Relaxed point defects in Ba4Sn3O10 (Cmce)

Each is one defect in a periodic cell, named by the atoms that it adds and removes. Nearby atoms may have rearranged, and its site needn't be the most stable one. Unless it was free, the lattice is the bulk crystal's, which may come from another functional.

O in place of one Ba atom (Ba23O61Sn18, charge -4), relaxed in r2SCAN:
102
Lattice="-8.9747 -6.7122 0 8.9747 -6.7122 0 0 0 13.8413" pbc="T T T"
Sn 3.004 -6.592 0.025
Sn -3.136 -6.692 0.188
O -4.695 -7.964 0.289
O 1.269 -1.566 0.386
O 1.632 -8.039 0.522
O 4.408 -7.996 0.521
O -1.421 -1.444 0.489
O -1.777 -8.165 0.647
O -3.418 -10.487 1.383
Ba 3.013 -3.365 1.388
Ba -3.018 -3.445 1.545
O 3.219 -10.372 1.736
Ba -6.033 -6.159 1.9
Ba 0.016 -6.209 1.944
O 0.055 -13.109 1.999
Ba 6.115 -6.151 2.04
Sn 2.929 -8.481 2.145
O 2.943 -6.242 2.085
O -3.214 -5.961 2.061
Sn 0.01 -1.796 2.1
O -0.07 -3.735 2.27
Sn -2.575 -9.027 2.355
O 1.66 -1.63 3.308
O -4.231 -8.504 3.446
O -1.373 -7.782 3.387
O 4.457 -8.275 3.477
O -1.439 -1.462 3.481
O -1.547 -10.363 3.577
O 1.545 -8.489 3.612
Sn -0.204 -9.018 4.469
Sn -5.861 -8.513 4.684
O -2.898 -3.735 4.656
Sn 6.013 -8.5 4.756
O -5.901 -6.329 4.809
Ba -2.953 -6.233 4.798
O 0.204 -5.997 4.826
Ba -0.002 -12.91 4.886
Ba 2.976 -6.293 4.935
O 5.972 -6.335 4.939
O 3.111 -3.757 4.899
Ba 0.048 -3.486 5.315
O 0.49 -10.512 5.521
Ba 3.037 -10.126 5.67
Ba -3.154 -10.28 5.781
O -1.217 -8.257 6.155
O 1.683 -1.473 6.311
O -4.552 -8.143 6.369
O -1.549 -1.483 6.409
O 4.723 -8.283 6.456
O 1.651 -7.996 6.604
Sn 0.097 -6.727 6.696
Sn -5.946 -6.734 6.874
Sn 6.026 -6.798 6.97
O -1.371 -5.288 7.343
O -1.611 -12.015 7.442
O -4.582 -5.275 7.411
O 1.366 -5.155 7.439
O 1.661 -12.051 7.485
O 4.605 -5.372 7.474
Ba 0.097 -9.898 8.179
Ba 2.943 -3.199 8.467
Ba -2.955 -3.226 8.554
O -3.043 -9.694 8.673
Ba -2.935 -7.155 8.838
O -0.066 -7.172 8.792
O 3.063 -9.724 8.853
O -5.933 -7.192 8.921
Ba 2.932 -7.194 8.857
Ba 0.029 -0.452 8.909
O 6.043 -7.161 9.016
Sn -0.029 -5.002 8.981
Sn -5.938 -4.966 9.073
Sn 5.994 -4.915 9.061
O -0.054 -3.006 9.135
O -1.446 -11.724 10.306
O 1.441 -5.307 10.341
O -4.373 -5.197 10.291
O 4.482 -5.083 10.341
O 1.529 -11.866 10.367
O -1.48 -5.251 10.371
O 2.77 -2.947 11.396
O -2.849 -2.979 11.546
Sn 2.937 -4.902 11.62
Sn 0.014 -11.601 11.67
O 0.08 -9.638 11.729
Sn -2.968 -4.964 11.736
O -0.054 -0.427 11.726
O 2.991 -7.101 11.833
Ba -5.936 -7.177 11.875
Ba 5.928 -7.173 11.899
O -2.963 -7.135 11.905
Ba -0.042 -7.144 11.955
Ba -0.043 -3.152 12.174
Ba -2.922 -9.879 12.668
Ba 2.842 -9.901 12.746
O 1.399 -12.07 13.229
O -1.402 -12.017 13.21
O 4.29 -5.121 13.207
O 1.601 -5.151 13.294
O -4.372 -5.131 13.251
O -1.649 -5.257 13.389
Sn 8.948 -6.708 13.799

O in place of one Ba atom (Ba23O61Sn18, charge -1, atomic moments summing to 0.8 μB), loosely relaxed in r2SCAN:
102
Lattice="-8.9747 -6.7122 0 8.9747 -6.7122 0 0 0 13.8413" pbc="T T T"
O -1.248 -8.213 0.039
Sn -3.013 -6.767 0.004
Sn 3.036 -6.685 0.028
O -1.347 -1.515 0.444
O -4.063 -8.441 0.498
O 1.703 -8.174 0.51
O 4.399 -8.167 0.547
O 1.38 -1.473 0.49
O -1.233 -9.072 1.081
Ba 2.957 -3.552 1.614
Ba -2.984 -3.525 1.581
O -0.039 -13.087 2.022
O -2.72 -6.545 1.983
Ba 0.077 -6.34 1.993
O 2.946 -6.253 2.042
Ba -6.188 -6.154 1.963
Ba 6.028 -6.212 1.972
Sn 2.957 -8.559 2.148
Sn -0.018 -1.818 2.094
O 0.024 -3.798 2.21
O 3.338 -10.481 2.316
Sn -3.067 -8.656 2.332
O -3.454 -10.549 2.661
O -4.678 -8.008 3.341
O -1.571 -1.594 3.368
O 1.522 -8.287 3.536
O 4.441 -8.14 3.484
O 1.38 -1.549 3.524
O -1.691 -8.402 3.753
O -3.012 -3.788 4.622
Sn 5.958 -8.531 4.742
O 2.941 -3.728 4.701
Sn -6.027 -8.474 4.762
Sn 0.001 -8.539 4.823
Ba -0.037 -12.965 4.909
O -0.035 -6.301 4.861
Ba 3.031 -6.257 4.922
O 6.013 -6.31 4.913
O -6.074 -6.248 4.931
Ba -3.01 -6.27 4.996
O 0.076 -10.457 5.188
Ba 0.01 -3.515 5.294
Ba 2.978 -10.233 5.369
Ba -2.998 -10.271 5.482
O -4.63 -8.175 6.357
O 4.637 -8.236 6.415
O 1.413 -8.091 6.438
O -1.618 -1.537 6.367
O 1.619 -1.475 6.441
O -1.349 -8.128 6.51
Sn 6.011 -6.763 6.917
Sn -5.995 -6.698 6.939
Sn 0.022 -6.643 6.911
O -1.63 -11.964 7.425
O 4.621 -5.281 7.443
O -4.593 -5.234 7.437
O -1.355 -5.16 7.449
O 1.348 -5.118 7.408
O 1.659 -11.917 7.508
Ba 0.024 -9.887 8.345
Ba -2.991 -3.167 8.52
Ba 3.016 -3.157 8.495
O 6.022 -7.155 8.947
Ba -2.954 -7.14 8.863
O 0.05 -7.055 8.944
Ba 3 -7.139 8.852
Ba 0.028 -0.406 8.904
O -5.94 -7.146 8.952
Sn 6 -4.929 9.043
O -3.052 -9.666 9.073
Sn -5.938 -4.891 9.087
Sn 0.019 -4.852 9.069
O 3.097 -9.638 9.156
O -0.021 -2.896 9.278
O -1.433 -11.833 10.305
O 1.59 -5.125 10.31
O 1.563 -11.906 10.405
O -4.427 -5.217 10.377
O -1.449 -5.177 10.42
O 4.569 -5.192 10.426
O 0.079 -9.621 11.428
O 3.088 -2.931 11.558
Sn 0.026 -11.579 11.675
Sn -2.968 -4.944 11.722
Sn 3.027 -4.898 11.7
O -2.992 -2.98 11.664
O -2.968 -7.168 11.83
Ba -6.02 -7.141 11.837
Ba 0.116 -7.117 11.755
O 3.02 -7.106 11.825
O 0.007 -0.425 11.795
Ba 6.002 -7.171 11.885
Ba -2.991 -9.93 12.128
Ba -0.002 -3.141 12.292
Ba 2.947 -9.876 12.399
O -1.403 -11.959 13.199
O 1.397 -11.976 13.256
O 1.656 -5.193 13.298
O 4.383 -5.195 13.343
O -4.379 -5.313 13.381
O -1.64 -5.287 13.355
Sn -0.02 -13.362 13.836

O in place of one Ba atom (Ba23O61Sn18, charge -5, atomic moments summing to 0.8 μB), relaxed in r2SCAN:
102
Lattice="-8.9747 -6.7122 0 8.9747 -6.7122 0 0 0 13.8413" pbc="T T T"
Sn 3.012 -6.576 0.026
Sn -3.13 -6.698 0.186
O -4.696 -7.965 0.266
O 1.271 -1.566 0.373
O 1.634 -8.018 0.498
O 4.427 -7.981 0.482
O -1.42 -1.439 0.482
O -1.761 -8.163 0.623
O -3.414 -10.5 1.35
Ba 3.021 -3.363 1.38
Ba -3.007 -3.445 1.529
O 3.25 -10.392 1.663
Ba -6.025 -6.17 1.896
O 0.065 -13.11 1.995
Ba 0.034 -6.238 1.972
Sn 2.947 -8.506 2.131
O 2.976 -6.176 2.063
Ba 6.108 -6.157 2.055
O -3.237 -5.948 2.05
Sn 0.013 -1.806 2.093
O -0.079 -3.75 2.243
Sn -2.578 -9.046 2.347
O 1.653 -1.651 3.308
O -4.266 -8.531 3.432
O 4.526 -8.278 3.431
O -1.414 -7.788 3.389
O -1.413 -1.47 3.493
O -1.579 -10.391 3.59
O 1.602 -8.5 3.632
Sn -0.203 -9.033 4.486
Sn -5.872 -8.527 4.691
O -2.875 -3.754 4.673
Sn 6.026 -8.515 4.759
O -5.92 -6.311 4.813
Ba -2.964 -6.249 4.795
O 0.208 -5.979 4.83
Ba -0.01 -12.913 4.884
Ba 2.975 -6.312 4.922
O 5.977 -6.333 4.952
O 3.093 -3.768 4.962
Ba 0.049 -3.488 5.32
O 0.452 -10.541 5.592
Ba 3.007 -10.117 5.685
Ba -3.148 -10.273 5.792
O -1.266 -8.241 6.217
O 1.672 -1.465 6.326
O -4.557 -8.134 6.377
O -1.55 -1.487 6.43
O 4.719 -8.293 6.457
O 1.664 -7.988 6.642
Sn 0.089 -6.738 6.692
Sn -5.952 -6.725 6.873
Sn 6.017 -6.803 6.975
O -1.371 -5.276 7.349
O -4.587 -5.262 7.413
O 1.361 -5.155 7.443
O -1.619 -12.019 7.462
O 1.659 -12.047 7.508
O 4.6 -5.375 7.482
Ba 0.088 -9.887 8.196
Ba 2.946 -3.197 8.446
Ba -2.956 -3.227 8.553
O -3.059 -9.692 8.698
Ba -2.932 -7.152 8.821
O -0.069 -7.165 8.807
O 3.062 -9.717 8.886
O -5.928 -7.191 8.923
Ba 2.927 -7.184 8.87
Ba 0.027 -0.45 8.906
O 6.037 -7.17 9.025
Sn -0.03 -4.999 8.978
Sn -5.938 -4.963 9.078
Sn 5.989 -4.916 9.066
O -0.056 -3.001 9.142
O -1.451 -11.715 10.315
O 1.435 -5.298 10.341
O -4.369 -5.197 10.286
O 4.476 -5.089 10.337
O 1.529 -11.872 10.372
O -1.48 -5.24 10.37
O 2.768 -2.936 11.369
O -2.859 -2.978 11.549
Sn 2.934 -4.891 11.613
Sn 0.017 -11.595 11.671
O 0.089 -9.631 11.71
Sn -2.966 -4.967 11.732
O -0.058 -0.427 11.724
O 2.989 -7.094 11.826
Ba -5.933 -7.173 11.863
Ba 5.924 -7.169 11.905
O -2.955 -7.138 11.892
Ba -0.033 -7.135 11.96
Ba -0.044 -3.15 12.165
Ba -2.919 -9.873 12.654
Ba 2.856 -9.893 12.736
O 1.403 -12.067 13.225
O -1.396 -12.009 13.206
O -4.372 -5.142 13.234
O 4.292 -5.105 13.183
O 1.602 -5.131 13.28
O -1.648 -5.253 13.382
Sn 8.951 -6.704 13.797

O in place of one Ba atom (Ba23O61Sn18, charge +1, atomic moments summing to 0.9 μB), loosely relaxed in r2SCAN:
102
Lattice="-8.9747 -6.7122 0 8.9747 -6.7122 0 0 0 13.8413" pbc="T T T"
Sn 3.01 -6.708 0.015
Sn -2.946 -6.715 0.062
O 1.412 -1.523 0.4
O -1.59 -8.234 0.52
O 1.673 -8.248 0.527
O 4.411 -8.148 0.517
O -1.316 -1.524 0.456
O -4.351 -8.142 0.58
Ba 0.044 -10.284 1.308
Ba 3.009 -3.552 1.521
Ba -2.915 -3.527 1.588
O 0.104 -13.044 1.91
O -3.124 -10.535 1.889
Ba 0.051 -6.213 1.871
Ba -5.991 -6.296 2.009
Ba 6.106 -6.303 2.007
O 3.205 -10.513 2.109
Sn 3.044 -8.554 2.129
O -2.808 -6.394 2.12
O 2.916 -6.368 2.074
Sn 0.072 -1.756 2.149
Sn -2.93 -8.607 2.151
O 0.053 -3.746 2.231
O 1.741 -1.699 3.277
O -1.349 -8.857 3.431
O -1.512 -1.641 3.375
O 1.522 -8.733 3.498
O 4.476 -8.259 3.504
O -4.263 -8.341 3.615
O -3.018 -3.741 4.711
Sn -5.913 -8.521 4.76
Sn 6.051 -8.463 4.78
Sn 0.042 -8.434 4.758
O -5.791 -6.302 4.849
O 0.021 -6.327 4.784
O 3.125 -3.775 4.841
Ba -2.953 -6.267 4.916
O 5.909 -6.304 4.911
Ba 3.059 -6.271 4.969
Ba 3.249 -10.205 5.207
Ba 0.019 -3.403 5.322
Ba -3.081 -10.27 5.491
O 0.657 -11.666 5.6
O -0.136 -10.587 5.661
O -1.351 -8.188 6.302
O 1.358 -8.181 6.366
O 4.612 -8.193 6.442
O 1.708 -1.523 6.373
O -4.561 -8.108 6.519
O -1.669 -1.536 6.472
Sn -6.005 -6.689 6.828
O 1.222 -11.891 6.859
Sn -0.024 -6.674 6.882
Sn 5.996 -6.696 6.927
O -1.423 -5.239 7.371
O 1.317 -5.214 7.434
O 4.583 -5.229 7.423
O -4.933 -5.033 7.446
O -1.686 -11.894 7.546
Ba 2.939 -3.179 8.438
Ba -3.001 -3.109 8.491
Ba -0.187 -9.8 8.589
Ba -0.091 -0.471 8.729
O -6.242 -6.935 8.828
Ba 2.972 -7.156 8.864
Ba -3.052 -7.141 8.874
O -0.08 -7.119 8.9
O 5.962 -7.124 8.967
O -3.065 -9.624 9.079
Sn -0.071 -4.914 9.064
Sn 5.889 -4.898 9.091
O -0.046 -2.951 9.136
Sn -5.982 -4.867 9.229
O 3.052 -9.636 9.352
O 1.153 -11.755 9.965
O -1.644 -5.185 10.283
O 4.302 -5.185 10.262
O 1.355 -5.218 10.442
O -1.715 -11.771 10.535
O -4.598 -5.356 10.528
Sn -0.032 -11.643 11.615
O -3.071 -2.979 11.574
O 2.9 -2.967 11.575
O 0.012 -9.667 11.678
Sn -3.003 -4.942 11.737
Sn 2.924 -4.934 11.682
O -0.008 -0.403 11.702
O 2.953 -7.134 11.835
Ba -0.019 -7.162 11.887
Ba 5.96 -7.16 11.882
O -2.97 -7.146 11.879
Ba -5.935 -7.246 12.036
Ba 0.004 -3.172 12.25
Ba -2.979 -9.936 12.424
Ba 3.053 -9.853 12.377
O 1.412 -11.974 13.149
O -1.32 -11.968 13.322
O -1.586 -5.231 13.335
O 4.325 -5.216 13.273
O -4.299 -5.225 13.41
O 1.61 -5.248 13.373
Sn 0.037 -0.051 13.75

O in place of one Sn atom (Ba24O61Sn17, charge -2), loosely relaxed in r2SCAN:
102
Lattice="-8.9747 -6.7122 0 8.9747 -6.7122 0 0 0 13.8413" pbc="T T T"
Sn 2.935 -6.799 0.009
O 1.59 -8.306 0.471
O -4.401 -8.18 0.469
O -1.672 -8.213 0.512
O -1.399 -1.471 0.463
O 1.327 -1.441 0.523
O 4.346 -8.19 0.612
Ba -3.016 -3.52 1.466
Ba -0.109 -10.357 1.635
Ba 2.893 -3.554 1.576
Ba -0.056 -6.285 1.935
Ba 5.971 -6.262 1.942
O 2.849 -6.37 2.046
Ba -6.114 -6.269 1.973
O -3.043 -6.281 1.977
O -0.096 -13.045 2.109
Sn -3.064 -8.477 2.132
O -0.019 -3.74 2.105
Sn -0.073 -1.737 2.064
O 3.166 -10.504 2.244
Sn 2.945 -8.56 2.199
O -3.058 -10.443 2.267
O 1.273 -8.39 3.296
O -1.684 -1.68 3.34
O -4.62 -8.206 3.361
O -1.649 -8.209 3.545
O 1.329 -1.624 3.547
O 4.272 -8.257 3.698
O 3.013 -3.812 4.531
O -0.192 -10.494 4.729
Sn -6.032 -8.558 4.737
Sn -0.065 -8.525 4.763
Sn 5.945 -8.472 4.809
O -6.067 -6.341 4.908
O -0.022 -6.288 4.871
O 5.975 -6.27 4.929
Ba 0.031 -13.012 4.98
Ba -3.066 -6.269 4.973
Ba 2.979 -6.266 5.006
O -3.033 -3.729 4.953
Ba -2.995 -10.254 5.295
Ba -0.036 -3.519 5.322
Ba 3.097 -10.239 5.629
O -4.612 -8.267 6.313
O 1.36 -8.206 6.308
O -1.366 -8.165 6.441
O 1.668 -1.619 6.419
O -1.574 -1.419 6.357
O 4.687 -8.125 6.539
Sn -5.986 -6.81 6.928
Sn 0.026 -6.698 6.9
Sn 6.077 -6.656 6.974
O -4.585 -5.345 7.33
O 1.416 -5.235 7.358
O 1.63 -12.064 7.466
O -1.638 -11.803 7.459
O 4.623 -5.254 7.536
O -1.308 -5.211 7.481
Ba 0.164 -9.924 8.336
Ba -2.847 -3.14 8.412
Ba 3.008 -3.162 8.521
O 3.033 -9.714 8.66
O -5.855 -7.201 8.95
Ba -2.911 -7.171 8.889
Ba 3.083 -7.182 8.898
O 0.118 -7.131 8.915
O 6.186 -7.022 9.022
Sn -5.844 -4.947 9.051
Sn 0.106 -4.899 9.064
Sn 5.991 -4.836 9.113
O 0.079 -2.932 9.088
O -3.233 -9.616 9.218
Ba 0.158 -0.336 9.239
O -4.081 -4.987 10.03
O -1.123 -11.583 10.144
O 1.73 -5.19 10.219
O 1.897 -11.834 10.547
O -1.239 -5.206 10.52
O 4.719 -5.224 10.623
O -0.259 -9.567 11.056
O -0.757 -10.879 11.376
Sn -2.914 -4.886 11.642
O -2.768 -2.932 11.61
Sn 3.025 -4.958 11.728
O 3.004 -2.994 11.693
O 2.996 -7.177 11.814
O -2.97 -7.101 11.769
O -0.011 -0.633 11.836
Ba -0.016 -7.127 11.86
Ba -6.107 -7.171 11.989
Ba 6.035 -7.192 12.018
Ba 2.635 -10.133 12.388
Ba -0.013 -3.168 12.435
Ba -3.046 -9.967 12.469
O -4.361 -5.195 13.174
O 1.564 -5.329 13.284
O -1.641 -5.259 13.362
O 4.253 -5.253 13.442
Sn -0.071 -13.242 13.686
O -1.661 -12.013 13.657
O 1.442 -11.933 13.724
Sn -3.041 -6.707 13.79

O in place of one Sn atom (Ba24O61Sn17, charge -4), loosely relaxed in r2SCAN:
102
Lattice="-8.9747 -6.7122 0 8.9747 -6.7122 0 0 0 13.8413" pbc="T T T"
Sn -2.997 -6.707 0.028
Sn 3 -6.709 0.03
O -4.31 -8.229 0.544
O 4.315 -8.228 0.55
O -1.598 -8.164 0.554
O 1.601 -8.167 0.553
O -1.54 -1.67 0.58
O 1.543 -1.669 0.583
Ba -0.001 -10.439 1.435
Ba -2.975 -3.531 1.697
Ba 2.978 -3.529 1.697
Ba -6.158 -6.263 1.801
Ba 6.166 -6.257 1.797
Sn 0.001 -1.603 1.935
Ba 0 -6.262 1.995
O -2.964 -6.295 2.055
O 2.964 -6.297 2.057
O 0.001 -12.978 2.242
Sn -2.958 -8.529 2.164
Sn 2.958 -8.53 2.165
O 0.001 -3.687 2.177
O -2.957 -10.488 2.381
O 2.953 -10.489 2.378
O -4.468 -8.256 3.477
O 4.459 -8.261 3.489
O -1.519 -8.195 3.532
O 1.513 -8.198 3.529
O -1.478 -1.595 3.48
O 1.472 -1.597 3.485
O -0.002 -10.5 4.723
O -2.997 -3.754 4.733
O 2.999 -3.755 4.733
Sn -5.983 -8.48 4.766
Sn -0.002 -8.542 4.793
Sn 5.983 -8.479 4.768
Ba -0.001 -13.02 4.875
O -5.949 -6.252 4.907
O 0.002 -6.267 4.922
O 5.947 -6.253 4.908
Ba -2.985 -6.281 4.965
Ba 2.985 -6.281 4.967
Ba -0.003 -3.472 5.196
Ba -2.98 -10.244 5.35
Ba 2.98 -10.244 5.352
O -4.603 -8.179 6.405
O -1.363 -8.215 6.418
O 1.362 -8.217 6.417
O 4.603 -8.181 6.409
O -1.65 -1.443 6.393
O 1.651 -1.443 6.392
Sn -5.955 -6.675 6.924
Sn 0 -6.74 6.943
Sn 5.955 -6.676 6.925
O -1.667 -11.891 7.456
O 1.667 -11.889 7.453
O -1.395 -5.31 7.458
O 1.399 -5.314 7.462
O -4.602 -5.205 7.495
O 4.603 -5.204 7.491
Ba -2.943 -3.166 8.499
Ba 2.941 -3.167 8.501
Ba 0 -9.918 8.722
O 0.005 -2.971 8.72
Ba 0.001 -0.41 8.685
O -5.988 -7.145 8.925
Ba -3.017 -7.139 8.948
Ba 3.016 -7.141 8.95
O 5.984 -7.143 8.927
O -0.002 -7.138 8.997
Sn -6.015 -4.939 9.149
Sn -0.001 -4.891 9.055
Sn 6.012 -4.936 9.149
O -2.978 -9.667 9.233
O 2.98 -9.669 9.236
O -1.528 -5.077 10.35
O -1.43 -11.92 10.431
O 1.421 -11.921 10.424
O -4.501 -5.254 10.421
O 4.487 -5.244 10.41
O 1.516 -5.082 10.361
O -0.007 -1.193 11.058
O -0.001 -9.604 11.481
O -3.149 -2.94 11.586
O 3.14 -2.939 11.593
Sn -3.003 -4.894 11.725
Sn 3 -4.894 11.727
O -2.891 -7.091 11.834
O 2.895 -7.091 11.835
Ba 0 -7.116 11.911
Sn -0.002 -11.579 11.969
Ba -6.306 -7.17 12.052
Ba 6.306 -7.173 12.05
Ba -3.035 -9.83 12.238
Ba 3.035 -9.829 12.237
O -0.001 -0.284 12.232
Ba 0.005 -3.13 12.758
O -4.367 -5.258 13.35
O 4.367 -5.259 13.349
O -1.497 -11.58 13.358
O 1.497 -11.58 13.354
O -1.646 -5.194 13.369
O 1.648 -5.198 13.374

O in place of one Sn atom (Ba24O61Sn17, charge -6), loosely relaxed in r2SCAN:
102
Lattice="-8.9747 -6.7122 0 8.9747 -6.7122 0 0 0 13.8413" pbc="T T T"
O -4.306 -8.21 0.526
O 4.308 -8.21 0.527
O -1.579 -8.154 0.575
O 1.582 -8.157 0.575
O -1.47 -1.882 0.591
O 1.474 -1.889 0.595
Ba -3.059 -3.591 1.547
Ba 3.069 -3.593 1.545
O 0.002 -13.055 1.781
Ba -6.062 -6.367 1.876
Ba 6.063 -6.366 1.877
Ba 0.001 -10.264 1.963
O -2.976 -6.314 2.036
O 2.976 -6.315 2.036
Ba 0.002 -6.242 1.959
Sn 0.001 -1.803 1.967
Sn -2.962 -8.532 2.137
Sn 2.965 -8.534 2.138
O -2.896 -10.497 2.314
O 2.897 -10.499 2.317
O -0.008 -3.79 2.491
O -4.469 -8.277 3.443
O 4.469 -8.277 3.445
O -1.49 -8.251 3.511
O 1.492 -8.252 3.511
O -1.422 -1.463 3.482
O 1.419 -1.466 3.484
O -2.991 -3.785 4.604
O 2.993 -3.786 4.6
Sn -6.006 -8.524 4.706
Sn 6.007 -8.523 4.707
O 0 -10.469 4.84
Sn 0.001 -8.489 4.842
O -5.976 -6.295 4.901
Ba -3.036 -6.28 4.922
O 0.002 -6.252 4.871
Ba 3.036 -6.28 4.922
O 5.976 -6.293 4.902
Ba 0.001 -13.047 5.057
Ba -0.001 -3.506 5.189
Ba -2.976 -10.248 5.539
Ba 2.977 -10.248 5.54
O -4.622 -8.242 6.318
O 4.623 -8.241 6.319
O -1.38 -8.104 6.395
O 1.38 -8.105 6.396
O -1.65 -1.546 6.357
O 1.652 -1.548 6.356
Sn -5.977 -6.782 6.914
Sn 5.978 -6.781 6.915
Sn 0 -6.618 6.897
O -1.653 -12.009 7.396
O 1.654 -12.01 7.395
O -4.57 -5.314 7.365
O 4.571 -5.312 7.366
O -1.368 -5.138 7.385
O 1.369 -5.14 7.386
Ba -2.957 -3.166 8.519
Ba 2.957 -3.167 8.52
O -3.149 -9.665 8.738
O 3.151 -9.666 8.736
Ba 0 -9.949 8.753
O -5.896 -7.198 8.915
O 5.896 -7.198 8.915
Ba -2.917 -7.149 8.901
Ba 2.917 -7.149 8.901
O -0.001 -7.033 8.87
Sn -5.918 -4.906 9.021
Sn 5.918 -4.906 9.023
Sn 0 -4.804 9.038
O 0.002 -2.845 9.06
Ba 0 -0.226 9.3
O -4.322 -5.14 10.225
O 4.321 -5.14 10.224
O -1.629 -11.79 10.339
O 1.628 -11.789 10.337
O -1.49 -5.181 10.323
O 1.49 -5.182 10.324
O 0.002 -9.175 11.015
O -2.771 -2.924 11.422
O 2.77 -2.925 11.424
Sn 2.968 -4.85 11.692
Sn -2.968 -4.849 11.691
Ba -5.888 -7.187 11.794
Ba 5.891 -7.186 11.796
O -2.936 -7.09 11.793
O 2.938 -7.091 11.793
Ba 0 -6.932 11.829
O 0 -0.583 11.848
Ba -2.141 -10.114 12.319
Ba 2.143 -10.116 12.319
Ba 0.001 -3.041 12.465
O -4.263 -5.176 13.293
O 4.263 -5.176 13.293
O 0.001 -10.76 13.441
O -1.605 -5.214 13.366
O 1.605 -5.217 13.367
Sn 0 -12.798 13.47
O -7.001 -5.802 13.486
O 7 -5.798 13.487
Sn -2.969 -6.727 13.815
Sn 2.97 -6.729 13.815

O in place of one Sn atom (Ba24O61Sn17, charge -1, atomic moments summing to 0.9 μB), loosely relaxed in r2SCAN:
102
Lattice="-8.9747 -6.7122 0 8.9747 -6.7122 0 0 0 13.8413" pbc="T T T"
Sn 2.92 -6.788 0.011
O 1.589 -8.304 0.463
O -4.399 -8.202 0.47
O -1.67 -8.239 0.501
O -1.41 -1.453 0.462
O 1.318 -1.422 0.506
O 4.341 -8.183 0.591
Ba -3.003 -3.529 1.48
Ba -0.098 -10.338 1.6
Ba 2.875 -3.549 1.598
Ba -0.059 -6.287 1.941
Ba 5.964 -6.263 1.936
O 2.834 -6.371 2.047
Ba -6.1 -6.274 1.953
O -3.027 -6.304 1.975
O -0.099 -13.025 2.086
Sn -3.061 -8.49 2.136
O -0.029 -3.728 2.091
Sn -0.074 -1.723 2.056
O 3.184 -10.501 2.195
Sn 2.952 -8.558 2.189
O -3.065 -10.455 2.275
O 1.288 -8.425 3.303
O -4.604 -8.208 3.379
O -1.66 -1.658 3.357
O -1.635 -8.241 3.539
O 1.346 -1.608 3.521
O 4.291 -8.246 3.674
O 2.994 -3.804 4.531
Sn -6.034 -8.55 4.74
O -0.163 -10.483 4.844
Sn -0.058 -8.515 4.764
Sn 5.949 -8.468 4.806
O -6.061 -6.34 4.909
O -0.025 -6.288 4.861
O 5.982 -6.259 4.936
O -3.037 -3.726 4.931
Ba 0.027 -13.018 4.962
Ba -3.068 -6.274 4.963
Ba 2.975 -6.264 4.994
Ba -3.004 -10.245 5.262
Ba -0.036 -3.516 5.304
Ba 3.092 -10.238 5.599
O -4.623 -8.274 6.341
O 1.362 -8.182 6.314
O -1.373 -8.15 6.438
O 1.655 -1.608 6.416
O -1.58 -1.419 6.372
O 4.682 -8.114 6.53
Sn -5.993 -6.804 6.931
Sn 0.017 -6.683 6.899
Sn 6.072 -6.656 6.973
O -4.593 -5.342 7.337
O 1.403 -5.225 7.362
O 1.62 -12.066 7.468
O -1.644 -11.816 7.512
O -1.319 -5.203 7.486
O 4.615 -5.234 7.538
Ba 0.14 -9.932 8.195
Ba -2.883 -3.154 8.389
Ba 2.969 -3.155 8.509
O 3.036 -9.71 8.628
Ba -2.926 -7.169 8.872
Ba 3.048 -7.196 8.886
O 0.101 -7.135 8.919
O -5.883 -7.185 8.964
O 6.168 -7.005 9.039
Sn -5.863 -4.928 9.047
Sn 0.094 -4.894 9.064
Sn 5.95 -4.852 9.108
O 0.098 -2.927 9.092
Ba 0.136 -0.359 9.199
O -3.078 -9.63 9.321
O -4.111 -5.005 10.05
O -1.076 -11.567 10.226
O 1.722 -5.191 10.213
O -1.242 -5.193 10.526
O 1.872 -11.761 10.554
O 4.719 -5.209 10.642
O -0.059 -9.725 11.088
O -0.637 -10.923 11.394
Sn -2.917 -4.911 11.645
Sn 3.003 -4.955 11.725
O -2.828 -2.956 11.666
O 3.014 -2.989 11.693
O 2.989 -7.172 11.814
O -2.946 -7.129 11.763
O -0.026 -0.619 11.813
Ba -0.011 -7.111 11.869
Ba -6.128 -7.156 11.97
Ba 6.005 -7.208 12.033
Ba -0.033 -3.158 12.449
Ba 2.781 -10.115 12.483
Ba -3.134 -9.974 12.503
O -4.359 -5.239 13.182
O 1.539 -5.33 13.268
O -1.635 -5.282 13.358
O 4.227 -5.241 13.447
O -1.668 -11.989 13.608
Sn -0.079 -13.236 13.672
O 1.425 -11.91 13.695
Sn -3.032 -6.732 13.788
